Relaxed structures: Fm-3m SrF2(110) on P4/nmm LaCuOS(102)

2 cells of SrF2(110) on 1 of LaCuOS(102), with [1-10] along [010]; the film is strained by +0.4% and −2.9% in the plane and +1.2% along its normal. The learned potential PET-MAD placed the film on the substrate, for up to three pairs of terminations. DFT then relaxed up to 6 Å on each side of the interface, with the rest of the substrate held and the rest of the film rigid, and the same atoms of each slab alone.

The interface (14 Cu, 36 F, 14 La, 14 O, 14 S and 18 Sr atoms), relaxed in r2SCAN+rVV10:
110
Lattice="3.9645 0 0 0 11.5979 0 0 0 51.2" pbc="T T F"
O 0 1.165 6.876
Cu 0.004 7.125 7.456
S 0.002 9.42 7.475
La 3.963 3.402 7.559
La 1.979 0.236 7.661
S 1.986 5.981 7.735
O 1.982 2.492 8.342
Cu 1.983 8.502 8.459
O 0 3.828 9.804
Cu 0.002 9.699 9.822
S 0.006 0.429 10.323
La 3.962 6.136 10.4
La 1.981 2.91 10.701
S 1.986 8.666 10.797
O 1.982 5.188 11.249
Cu 1.984 11.006 11.225
Cu 0 0.756 12.692
O 0 6.555 12.692
S 0 3.095 13.218
La 0 8.835 13.274
La 1.982 5.631 13.558
S 1.982 11.371 13.614
Cu 1.982 2.112 14.139
O 1.982 7.911 14.139
Cu 0 3.467 15.586
O 0 9.266 15.586
S 0 5.806 16.111
La 0 11.545 16.167
S 1.982 2.483 16.507
La 1.982 8.342 16.451
Cu 1.982 4.822 17.032
O 1.982 10.621 17.032
O 0 0.378 18.479
Cu 0 6.177 18.479
S 0 8.516 19.004
La 0 2.657 19.06
La 1.982 11.052 19.345
S 1.982 5.194 19.401
O 1.982 1.733 19.926
Cu 1.982 7.532 19.926
O 3.96 3.111 21.39
Cu 0.015 8.855 21.372
S 0.019 11.208 21.791
La 0 5.356 22.051
La 1.978 2.167 22.22
S 2 7.84 22.311
Cu 1.988 10.155 22.758
O 1.978 4.432 22.944
Cu 3.93 11.297 24.1
O 0.035 5.775 24.418
S 3.769 2.251 24.876
La 0.141 8.115 24.91
Cu 1.746 1.114 25.083
S 2.029 10.479 25.118
La 1.952 4.888 25.271
O 2.115 7.224 25.727
F 1.249 3.478 27.554
F 0.415 8.911 27.633
F 0.449 6.065 27.805
Sr 3.044 1.808 27.856
F 1.029 0.516 27.977
Sr 2.412 7.583 28.066
F 2.846 3.211 29.847
Sr 0.802 4.681 29.832
Sr 0.795 10.547 29.824
F 2.843 0.396 29.926
F 2.732 9.081 29.946
F 2.727 6.135 29.986
F 0.828 0.331 31.945
F 0.828 3.282 31.925
F 0.783 6.13 31.947
F 0.785 9.086 31.941
Sr 2.807 1.803 31.957
Sr 2.772 7.614 31.988
F 2.79 0.383 34.011
F 2.79 3.24 34.011
Sr 0.808 4.711 34.011
F 2.79 6.182 34.011
F 2.79 9.039 34.011
Sr 0.808 10.51 34.011
F 0.808 0.34 36.077
Sr 2.79 1.811 36.077
F 0.808 3.283 36.076
F 0.808 6.139 36.077
Sr 2.79 7.611 36.077
F 0.808 9.082 36.076
F 2.79 0.383 38.142
F 2.79 3.24 38.142
Sr 0.808 4.711 38.142
F 2.79 6.182 38.142
F 2.79 9.039 38.142
Sr 0.808 10.51 38.142
F 0.808 0.335 40.219
Sr 2.79 1.811 40.184
F 0.809 3.286 40.218
F 0.808 6.134 40.219
Sr 2.79 7.61 40.184
F 0.809 9.085 40.218
F 2.791 0.382 42.246
F 2.791 3.24 42.246
F 2.791 6.181 42.246
F 2.791 9.04 42.246
Sr 0.807 4.711 42.337
Sr 0.807 10.51 42.337
Sr 2.792 1.81 44.181
Sr 2.792 7.609 44.181
F 0.81 0.425 44.33
F 0.81 3.195 44.324
F 0.81 6.224 44.33
F 0.81 8.994 44.324

The strained slab of Fm-3m SrF2(110) alone (36 F and 18 Sr atoms), relaxed in r2SCAN+rVV10:
54
Lattice="3.9645 0 0 0 11.5979 0 0 0 30.24" pbc="T T F"
F 0.82 0.443 6.868
F 0.82 3.213 6.873
F 0.821 6.241 6.866
F 0.821 9.014 6.872
Sr 2.802 1.828 7.016
Sr 2.803 7.628 7.016
Sr 0.818 4.729 8.855
Sr 0.819 10.528 8.858
F 2.802 0.4 8.951
F 2.802 3.259 8.951
F 2.802 6.198 8.951
F 2.802 9.058 8.952
F 0.819 0.353 10.98
Sr 2.801 1.829 11.013
F 0.819 3.304 10.981
F 0.819 6.152 10.98
Sr 2.801 7.627 11.013
F 0.819 9.103 10.98
F 2.801 0.401 13.055
F 2.8 3.257 13.055
Sr 0.818 4.728 13.055
F 2.801 6.2 13.055
F 2.8 9.056 13.055
Sr 0.818 10.527 13.055
F 0.818 0.358 15.121
Sr 2.801 1.829 15.121
F 0.818 3.3 15.121
F 0.818 6.157 15.121
Sr 2.801 7.628 15.121
F 0.818 9.099 15.121
F 2.801 0.401 17.186
F 2.8 3.257 17.186
Sr 0.818 4.728 17.186
F 2.801 6.2 17.186
F 2.8 9.056 17.186
Sr 0.818 10.527 17.186
Sr 2.8 1.828 19.228
Sr 2.8 7.627 19.228
F 0.819 0.352 19.263
F 0.819 3.303 19.262
F 0.819 6.151 19.263
F 0.819 9.102 19.262
F 2.801 0.399 21.29
F 2.801 3.258 21.29
F 2.801 6.198 21.29
F 2.801 9.057 21.29
Sr 0.818 4.728 21.381
Sr 0.818 10.527 21.381
Sr 2.802 1.828 23.225
Sr 2.802 7.627 23.225
F 0.821 0.442 23.374
F 0.82 3.212 23.368
F 0.821 6.241 23.374
F 0.82 9.011 23.368
